Relaxed structures from a DFT study of the aqueous cleavage of the Si-O bond of SiF-O at a corner of the cube Si8O12, whose other corners bear H (a cluster model of SiO2) by water; 3 further explicit waters

They can include metastable forms and fragments. Learned potentials proposed many of the starting structures.

The reactants' complex (1 F, 15 H, 16 O and 8 Si atoms, singlet), relaxed in B3LYP-D4 in a continuum of water:
40
pbc="F F F"
F -1.129 -0.734 3.354
Si -0.348 -0.866 1.975
O -1.439 -0.953 0.79
Si -1.763 -1.049 -0.813
O -1.119 -2.425 -1.391
Si 0.145 -3.443 -1.569
O 1.287 -2.712 -2.475
Si 2.229 -1.403 -2.724
O 1.285 -0.073 -2.751
Si 0.328 0.98 -1.958
O -1.07 0.231 -1.554
O 1.082 1.454 -0.593
Si 1.723 1.173 0.873
O 2.985 0.156 0.723
Si 3.612 -1.218 0.104
O 3.291 -1.275 -1.492
O 2.9 -2.492 0.836
Si 1.528 -3.266 1.251
O 0.765 -3.772 -0.095
O 0.551 -2.203 2.03
O 0.578 0.449 1.806
O -1.312 2.925 2.542
O -1.015 4.03 0.04
O -3.112 2.522 -0.9
O -3.534 1.583 1.658
H -3.206 -1.025 -1.025
H -0.293 -4.677 -2.212
H 2.944 -1.536 -3.99
H 0.037 2.133 -2.802
H 2.138 2.42 1.505
H 5.053 -1.256 0.331
H 1.824 -4.393 2.128
H -2.101 2.378 2.301
H -0.613 2.282 2.733
H -1.046 3.695 0.971
H -1.216 4.975 0.105
H -2.353 3.102 -0.64
H -2.714 1.844 -1.468
H -3.466 0.617 1.691
H -3.439 1.82 0.702

The products' complex (1 F, 15 H, 16 O and 8 Si atoms, singlet), relaxed in B3LYP-D4 in a continuum of water:
40
pbc="F F F"
F 3.211 0.563 -2.154
Si 1.82 0.901 -1.419
O 0.642 0.324 -2.361
Si -0.097 -1.007 -2.963
O 0.657 -2.324 -2.368
Si 0.993 -3.324 -1.124
O -0.404 -3.859 -0.474
Si -1.728 -3.462 0.395
O -2.634 -2.415 -0.466
Si -2.762 -1.02 -1.301
O -1.652 -0.998 -2.494
O -2.477 0.229 -0.303
Si -2.28 0.918 1.164
O -1.645 -0.157 2.213
Si -0.697 -1.43 2.562
O -1.256 -2.749 1.782
O 0.829 -1.126 2.074
Si 1.999 -1.173 0.948
O 1.822 -2.493 0.009
O 1.861 0.158 0.014
O -1.24 2.163 1.048
O 1.662 2.494 -1.277
O 2.599 3.644 0.834
O 0.97 2.481 2.654
O -0.884 3.552 -1.152
H -0.024 -1.005 -4.421
H 1.787 -4.455 -1.595
H -2.501 -4.665 0.689
H -4.097 -0.925 -1.89
H -3.587 1.34 1.683
H -0.709 -1.672 4.003
H 3.307 -1.201 1.6
H 2.07 2.962 -0.469
H 0.023 3.227 -1.354
H 3.526 3.416 1.007
H 2.076 3.21 1.561
H 1.248 1.595 2.933
H 0.168 2.332 2.1
H -1.435 3.247 -1.889
H -1.161 2.701 0.202

An intermediate (1 F, 15 H, 16 O and 8 Si atoms, singlet), relaxed in B3LYP-D4 in a continuum of water:
40
pbc="F F F"
F 0.066 0.595 -0.726
Si -0.624 0.093 0.863
O -2.072 -0.138 0.109
Si -2.434 0.12 -1.471
O -2.197 1.694 -1.849
Si -1.121 2.916 -1.988
O 0.027 2.518 -3.076
Si 1.235 1.51 -3.5
O 0.669 -0.011 -3.639
Si -0.046 -1.288 -2.92
O -1.546 -0.872 -2.421
O 0.891 -1.829 -1.694
Si 1.617 -1.473 -0.274
O 2.661 -0.224 -0.408
Si 2.863 1.343 -0.828
O 2.419 1.559 -2.382
O 2.019 2.357 0.135
Si 0.538 2.805 0.667
O -0.421 3.301 -0.563
O -0.174 1.561 1.466
O 0.482 -1.151 0.879
O 0.116 -3.386 2.631
O -1.34 -0.363 2.437
O -2.491 -2.645 2.645
O 0.28 -0.324 4.452
H -3.847 -0.194 -1.677
H -1.838 4.095 -2.472
H 1.779 1.934 -4.788
H -0.177 -2.368 -3.897
H 2.364 -2.651 0.165
H 4.283 1.666 -0.694
H 0.704 3.919 1.598
H 0.433 -4.163 2.145
H 0.321 -2.623 2.051
H -0.713 -0.334 3.238
H -1.873 -1.236 2.488
H -2.965 -2.923 1.845
H -1.63 -3.135 2.629
H 0.876 0.442 4.418
H 0.866 -1.098 4.405

An intermediate (1 F, 15 H, 16 O and 8 Si atoms, singlet), relaxed in B3LYP-D4 in a continuum of water:
40
pbc="F F F"
F 0.442 0.132 -0.804
Si 0.926 -0.003 1
O -0.409 0.957 1.291
Si -1.48 1.556 0.195
O -2.272 0.35 -0.573
Si -2.133 -0.9 -1.616
O -1.553 -0.369 -3.045
Si -0.324 0.315 -3.865
O -0.035 1.813 -3.295
Si 0.376 2.742 -2.018
O -0.745 2.586 -0.839
O 1.882 2.366 -1.511
Si 2.858 1.185 -0.933
O 2.955 -0.079 -1.968
Si 2.137 -1.259 -2.746
O 1.016 -0.601 -3.732
O 1.423 -2.308 -1.72
Si 0.318 -2.499 -0.527
O -1.187 -2.096 -1.034
O 0.736 -1.641 0.798
O 2.362 0.692 0.546
O -1.38 1.664 3.879
O 1.312 -0.096 2.679
O -0.575 -0.76 4.205
O -2.198 -2.116 2.706
H -2.474 2.325 0.945
H -3.471 -1.451 -1.833
H -0.693 0.41 -5.277
H 0.383 4.141 -2.445
H 4.202 1.75 -0.797
H 3.093 -2.006 -3.563
H 0.295 -3.917 -0.166
H -0.878 2.325 4.382
H -0.99 0.169 4.256
H 2.153 -0.533 2.878
H -0.954 1.626 2.996
H 0.26 -0.576 3.603
H -1.212 -1.325 3.643
H -1.816 -2.959 2.412
H -2.347 -1.611 1.889
